Relaxed structures: Pnma TiSi(210) on P42/mnm MoO2(100)

2 cells of TiSi(210) on 7 of MoO2(100), with [001] along [010]; the film is strained by −1.5% and −2.8% in the plane and +0.8% along its normal. The learned potential PET-MAD placed the film on the substrate, for up to three pairs of terminations. DFT then relaxed up to 6 Å on each side of the interface, with the rest of the substrate held and the rest of the film rigid, and the same atoms of each slab alone.

The interface (35 Mo, 70 O, 40 Si and 40 Ti atoms), relaxed in r2SCAN+rVV10:
185
Lattice="0 4.912 0 -18.9399 0 0 0 0 38.4" pbc="T T F"
O -17.593 0.172 7.376
O -14.887 0.172 7.376
O -12.181 0.172 7.376
O -9.476 0.172 7.376
O -6.77 0.172 7.376
O -4.064 0.172 7.376
O -1.359 0.172 7.376
Mo -16.238 0.019 8.716
Mo -13.532 0.019 8.716
Mo -10.827 0.019 8.716
Mo -8.121 0.019 8.716
Mo -5.415 0.019 8.716
Mo -2.71 0.019 8.716
Mo -0.004 0.019 8.716
O -17.588 3.776 9.588
O -14.883 3.776 9.588
O -12.177 3.776 9.588
O -9.471 3.776 9.588
O -6.766 3.776 9.588
O -4.06 3.776 9.588
O -1.354 3.776 9.588
O -16.234 1.397 9.959
O -13.528 1.397 9.959
O -10.822 1.397 9.959
O -8.117 1.397 9.959
O -5.411 1.397 9.959
O -2.705 1.397 9.959
O 0.001 1.397 9.959
Mo -17.588 2.443 11.132
Mo -14.882 2.443 11.132
Mo -12.177 2.443 11.132
Mo -9.471 2.443 11.132
Mo -6.765 2.443 11.132
Mo -4.059 2.443 11.132
Mo -1.354 2.443 11.132
O -16.235 3.531 12.136
O -13.529 3.531 12.136
O -10.824 3.531 12.136
O -8.118 3.531 12.136
O -5.412 3.531 12.136
O -2.707 3.531 12.136
O -0.001 3.531 12.136
O -17.587 1.068 12.457
O -14.881 1.068 12.457
O -12.175 1.068 12.457
O -9.47 1.068 12.457
O -6.764 1.068 12.457
O -4.058 1.068 12.457
O -1.353 1.068 12.457
Mo -16.234 0 13.548
Mo -13.528 0 13.548
Mo -10.823 0 13.548
Mo -8.117 0 13.548
Mo -5.411 0 13.548
Mo -2.706 0 13.548
Mo 0 0 13.548
O -14.875 3.804 14.518
O -12.176 3.793 14.527
O -17.616 3.822 14.567
O -9.462 3.827 14.566
O -6.749 3.831 14.618
O -4.082 3.839 14.607
O -1.341 3.836 14.573
O -18.926 1.345 14.897
O -13.522 1.332 14.91
O -10.815 1.402 14.921
O -5.422 1.354 14.905
O -16.242 1.422 14.98
O -8.089 1.399 14.956
O -2.717 1.432 14.955
Mo -4.184 2.43 16.03
Mo -1.226 2.448 15.994
Mo -17.717 2.486 16.003
Mo -14.762 2.485 15.966
Mo -12.267 2.469 15.983
Mo -9.458 2.477 15.978
Mo -6.655 2.463 16.041
O -16.265 3.6 16.835
O -13.505 3.749 16.825
O -2.709 3.442 16.95
O -10.785 3.587 16.869
O -8.117 3.508 17.006
O -0.066 3.617 17.074
O -5.399 3.566 17.17
O -9.539 1.153 17.331
O -4.053 0.976 17.362
O -12.178 1.114 17.445
O -1.321 1.101 17.392
O -14.853 1.184 17.388
O -17.604 1.114 17.467
O -6.737 1.06 17.552
Mo -2.583 4.817 18.393
Mo -16.085 4.882 18.353
Mo -10.838 4.894 18.394
Mo -8.318 0.086 18.489
Mo -13.664 4.879 18.464
Mo -0.009 0.088 18.563
Mo -5.335 4.899 18.604
O -14.917 3.305 18.843
O -12.192 3.601 19.049
O -17.512 3.668 19.241
O -9.475 3.181 19.367
O -3.931 3.201 19.394
O -6.989 3.629 19.479
O -1.292 3.441 19.659
Si -8.019 2.28 19.811
Si -3.519 1.563 19.944
Si -17.674 2.2 20.069
Si -12.722 1.558 20.262
Ti -1.089 1.543 20.579
Ti -15.08 2.703 20.556
Ti -10.271 1.456 20.661
Ti -5.585 2.841 20.688
Ti -17.053 0.049 20.997
Si -14.52 0.224 21.033
Ti -12.259 3.997 20.973
Si -9.709 4.003 21.034
Ti -7.492 0.265 21.073
Ti -2.917 3.934 21.069
Si -0.414 4.044 21.129
Si -5.041 0.339 21.212
Ti -17.749 2.658 22.727
Si -15.494 1.514 22.792
Si -10.745 2.693 22.771
Ti -8.265 2.723 22.847
Si -1.306 2.654 22.825
Ti -12.983 1.516 22.894
Si -6.035 1.629 22.856
Ti -3.529 1.559 22.859
Ti -10.218 0.292 23.429
Ti -0.759 0.264 23.427
Ti -14.934 3.924 23.39
Ti -5.485 3.99 23.442
Si -17.203 0.116 23.562
Si -7.735 0.173 23.591
Si -12.448 4.057 23.582
Si -3.003 4.096 23.607
Si -18.121 1.605 25.172
Si -8.656 1.614 25.206
Si -13.387 2.633 25.209
Si -3.917 2.632 25.216
Ti -15.631 1.528 25.363
Ti -6.161 1.528 25.363
Ti -10.895 2.72 25.364
Ti -1.425 2.72 25.364
Ti -12.832 0.258 25.868
Ti -3.362 0.258 25.868
Ti -17.569 3.976 25.869
Ti -8.099 3.976 25.869
Si -10.346 0.185 26.013
Si -0.876 0.185 26.013
Si -15.075 4.063 26.016
Si -5.605 4.063 26.016
Si -11.236 1.639 27.63
Si -1.766 1.639 27.63
Si -15.97 2.606 27.629
Si -6.5 2.606 27.629
Ti -18.225 1.503 27.809
Ti -8.755 1.503 27.809
Ti -13.49 2.737 27.808
Ti -4.02 2.737 27.808
Ti -15.416 0.246 28.34
Ti -5.946 0.246 28.34
Ti -10.68 3.996 28.34
Ti -1.21 3.996 28.34
Si -12.925 0.235 28.419
Si -3.455 0.235 28.419
Si -17.66 4.008 28.419
Si -8.19 4.008 28.419
Ti -11.295 1.527 30.139
Ti -1.825 1.527 30.139
Ti -16.029 2.717 30.139
Ti -6.559 2.717 30.139
Si -13.805 1.545 30.286
Si -4.335 1.545 30.286
Si -18.54 2.7 30.283
Si -9.07 2.7 30.283
Ti -17.967 0.293 30.578
Ti -8.497 0.293 30.578
Ti -13.232 3.952 30.578
Ti -3.762 3.952 30.578
Si -15.525 0.169 31.049
Si -6.055 0.169 31.049
Si -10.791 4.074 31.047
Si -1.321 4.074 31.047

The strained slab of Pnma TiSi(210) alone (40 Si and 40 Ti atoms), relaxed in r2SCAN+rVV10:
80
Lattice="0 4.912 0 -18.9399 0 0 0 0 24" pbc="T T F"
Si -12.793 1.524 6.577
Si -3.323 1.524 6.577
Si -17.527 2.5 6.578
Si -8.057 2.5 6.578
Ti -10.349 1.381 7.016
Ti -0.879 1.381 7.016
Ti -15.084 2.643 7.017
Ti -5.614 2.643 7.017
Si -14.513 0.128 7.298
Si -5.043 0.128 7.298
Si -9.778 3.896 7.298
Si -0.308 3.896 7.298
Ti -17.017 0.147 7.472
Ti -7.547 0.147 7.472
Ti -12.282 3.877 7.471
Ti -2.812 3.877 7.471
Si -15.409 1.435 9.17
Si -5.939 1.435 9.17
Si -10.674 2.589 9.17
Si -1.204 2.59 9.17
Ti -12.912 1.421 9.282
Ti -3.442 1.422 9.282
Ti -17.647 2.603 9.283
Ti -8.177 2.603 9.283
Ti -10.119 0.178 9.787
Ti -0.649 0.178 9.787
Ti -14.854 3.846 9.789
Ti -5.384 3.846 9.789
Si -17.101 0.05 9.988
Si -7.631 0.05 9.988
Si -12.366 3.974 9.986
Si -2.896 3.974 9.986
Si -18.017 1.499 11.597
Si -8.547 1.499 11.597
Si -13.28 2.523 11.597
Si -3.81 2.523 11.597
Ti -15.52 1.419 11.745
Ti -6.05 1.419 11.745
Ti -10.784 2.612 11.746
Ti -1.313 2.612 11.746
Ti -12.721 0.15 12.25
Ti -3.251 0.15 12.25
Ti -17.458 3.868 12.251
Ti -7.988 3.868 12.251
Si -10.235 0.077 12.395
Si -0.765 0.077 12.395
Si -14.964 3.955 12.398
Si -5.494 3.955 12.398
Si -11.125 1.531 14.012
Si -1.655 1.531 14.012
Si -15.859 2.498 14.012
Si -6.389 2.498 14.012
Ti -18.114 1.395 14.191
Ti -8.644 1.395 14.191
Ti -13.379 2.629 14.19
Ti -3.909 2.629 14.19
Ti -15.305 0.138 14.722
Ti -5.835 0.138 14.722
Ti -10.569 3.888 14.722
Ti -1.099 3.888 14.722
Si -12.814 0.127 14.801
Si -3.344 0.127 14.801
Si -17.549 3.9 14.802
Si -8.079 3.9 14.802
Ti -11.184 1.419 16.521
Ti -1.714 1.419 16.521
Ti -15.918 2.609 16.521
Ti -6.448 2.609 16.521
Si -13.694 1.437 16.668
Si -4.224 1.437 16.668
Si -18.429 2.592 16.665
Si -8.959 2.592 16.665
Ti -17.856 0.185 16.96
Ti -8.386 0.185 16.96
Ti -13.121 3.844 16.96
Ti -3.651 3.844 16.96
Si -15.414 0.061 17.432
Si -5.944 0.061 17.432
Si -10.68 3.966 17.43
Si -1.21 3.966 17.43
